Relaxed surfaces of CuNi4O5 (I4/m)

Miller indices refer to the conventional cell with roughly a = 6.5 Å, c = 4.3 Å. A slab's termination, or an adsorbate's site, needn't be the most stable one. Unless it was free, the lattice is the bulk crystal's, which may come from another functional.

A (310) slab (10 Cu, 40 Ni and 50 O atoms), relaxed in r2SCAN+U:
100
Lattice="8.3071 0 0 2.088 10.3008 0 0 0 22.9699" pbc="T T F"
O 4.153 2.05 7.046
O 8.306 2.05 7.046
Cu 4.158 8.241 7.126
Cu 8.312 8.241 7.126
Ni 4.149 0.012 7.245
Ni 8.303 0.012 7.245
Ni 2.074 2.049 7.218
Ni 6.228 2.049 7.218
O 2.078 4.112 7.222
Ni 4.157 4.098 7.228
O 6.232 4.112 7.222
Ni 8.31 4.098 7.228
Ni 2.083 6.185 7.222
O 4.157 6.234 7.218
Ni 6.236 6.185 7.222
O 8.31 6.234 7.218
O 2.083 8.26 7.239
O 6.237 8.26 7.239
O 4.162 10.235 7.234
O 8.315 10.235 7.234
O 2.076 6.183 9.235
O 6.229 6.183 9.235
O 4.147 0.059 9.34
O 8.3 0.059 9.34
O 2.072 2.068 9.318
Cu 4.149 2.058 9.314
O 6.226 2.068 9.318
Cu 8.303 2.058 9.314
Ni 2.073 4.134 9.316
O 4.15 4.065 9.312
Ni 6.226 4.134 9.316
O 8.304 4.065 9.312
Ni 4.153 6.204 9.324
Ni 8.307 6.204 9.324
Ni 2.081 8.235 9.338
Ni 6.234 8.235 9.338
Ni 4.16 10.275 9.327
Ni 8.314 10.275 9.327
O 4.157 8.23 9.47
O 8.311 8.23 9.47
O 2.069 0.016 11.388
O 6.223 0.016 11.388
Ni 4.146 0.007 11.491
Ni 8.299 0.007 11.491
Ni 2.071 2.055 11.479
Ni 6.224 2.055 11.479
Ni 4.151 4.111 11.466
Ni 8.304 4.111 11.466
O 2.072 4.172 11.459
O 6.226 4.172 11.459
Cu 2.075 6.182 11.485
O 4.152 6.182 11.485
Cu 6.229 6.182 11.485
O 8.306 6.182 11.485
O 2.079 8.191 11.51
O 6.232 8.191 11.51
Ni 4.154 8.252 11.504
Ni 8.307 8.252 11.504
O 4.148 2.046 11.582
O 8.301 2.046 11.582
O 4.147 4.133 13.499
O 8.301 4.133 13.499
O 2.07 2.004 13.63
O 6.223 2.004 13.63
Ni 4.144 2.088 13.643
Ni 8.298 2.088 13.643
Ni 2.07 4.128 13.632
Ni 6.224 4.128 13.632
Ni 4.151 6.16 13.646
Ni 8.305 6.16 13.646
Cu 2.067 0.005 13.656
Cu 6.221 0.005 13.656
O 2.075 6.18 13.735
O 6.229 6.18 13.735
Ni 2.078 8.23 13.654
Ni 6.232 8.23 13.654
O 4.154 8.298 13.658
O 8.308 8.298 13.658
O 6.232 10.296 13.652
O 10.386 10.296 13.652
Ni 2.067 2.05 15.725
Ni 6.221 2.05 15.725
O 4.143 2.128 15.736
O 8.297 2.128 15.736
O 2.067 4.103 15.731
O 6.221 4.103 15.731
Ni 2.068 6.178 15.748
Ni 6.222 6.178 15.748
O 2.073 8.251 15.748
Ni 4.148 8.265 15.742
O 6.227 8.251 15.748
Ni 8.301 8.265 15.742
Ni 4.142 0.013 15.752
Ni 8.296 0.013 15.752
Cu 4.146 4.122 15.844
Cu 8.3 4.122 15.844
O 4.148 6.129 15.752
O 8.301 6.129 15.752
O 2.064 0.012 15.924
O 6.217 0.012 15.924

A (001) slab (10 Cu, 40 Ni and 50 O atoms), relaxed in r2SCAN+U:
100
Lattice="6.5443 0 0 -0.3553 13.5523 0 0 0 22.45" pbc="T T F"
Cu 0.001 0 6.961
O 1.906 0.673 7.044
O 4.463 6.105 7.044
Cu -0.177 6.777 6.961
O 1.729 7.449 7.044
O 4.286 12.881 7.044
Ni 3.899 1.342 7.118
O 5.862 1.991 7.071
Ni 1.24 2.7 7.094
O 3.186 3.389 7.114
Ni 5.135 4.074 7.094
O 0.508 4.785 7.07
Ni 2.474 5.437 7.118
Ni 3.721 8.118 7.118
O 5.684 8.767 7.071
Ni 1.063 9.476 7.094
O 3.008 10.165 7.114
Ni 4.958 10.85 7.094
O 0.33 11.561 7.07
Ni 2.296 12.213 7.118
Ni 1.935 0.693 9.142
O 3.941 1.242 9.134
O 1.272 2.744 9.123
O 5.085 4.039 9.122
O 2.417 5.538 9.133
Ni 4.425 6.086 9.137
Ni 1.757 7.469 9.142
O 3.763 8.019 9.134
O 1.094 9.52 9.123
O 4.907 10.815 9.122
O 2.24 12.314 9.133
Ni 4.247 12.863 9.137
Ni 5.839 2.006 9.154
Cu 3.18 3.39 9.154
Ni 0.522 4.775 9.156
Ni 5.661 8.782 9.154
Cu 3.003 10.166 9.154
Ni 0.345 11.551 9.156
O 6.541 0.001 9.296
O 6.363 6.777 9.296
Cu 6.539 0.002 11.225
O 1.963 0.708 11.226
Ni 3.905 1.344 11.225
O 5.779 2.16 11.224
Ni 1.227 2.695 11.224
O 3.178 3.39 11.225
Ni 5.128 4.086 11.226
O 0.577 4.621 11.226
Ni 2.451 5.436 11.225
O 4.392 6.072 11.224
Cu 6.361 6.778 11.225
O 1.786 7.484 11.226
Ni 3.727 8.12 11.225
O 5.601 8.936 11.224
Ni 1.049 9.471 11.224
O 3 10.166 11.225
Ni 4.951 10.862 11.226
O 0.399 11.397 11.226
Ni 2.273 12.212 11.225
O 4.214 12.848 11.224
O 6.536 0.003 13.154
O 6.359 6.779 13.154
Ni 1.931 0.694 13.313
O 3.938 1.243 13.317
Ni 5.833 2.005 13.294
O 1.271 2.742 13.328
Cu 3.175 3.39 13.296
O 5.083 4.037 13.327
Ni 0.517 4.775 13.296
O 2.415 5.538 13.316
Ni 4.421 6.088 13.308
Ni 1.753 7.47 13.313
O 3.76 8.019 13.317
Ni 5.656 8.782 13.294
O 1.093 9.518 13.328
Cu 2.998 10.167 13.296
O 4.906 10.813 13.327
Ni 0.339 11.551 13.296
O 2.237 12.314 13.316
Ni 4.243 12.864 13.308
Ni 3.882 1.344 15.332
O 3.169 3.392 15.336
Ni 2.457 5.439 15.332
Ni 3.704 8.12 15.332
O 2.992 10.168 15.336
Ni 2.279 12.215 15.332
O 1.892 0.675 15.406
O 5.847 1.995 15.38
Ni 1.22 2.707 15.356
Ni 5.115 4.081 15.356
O 0.494 4.79 15.379
O 4.449 6.108 15.406
O 1.715 7.452 15.406
O 5.67 8.771 15.38
Ni 1.043 9.483 15.356
Ni 4.938 10.857 15.356
O 0.316 11.566 15.379
O 4.272 12.884 15.406
Cu 6.533 0.004 15.489
Cu 6.355 6.78 15.489
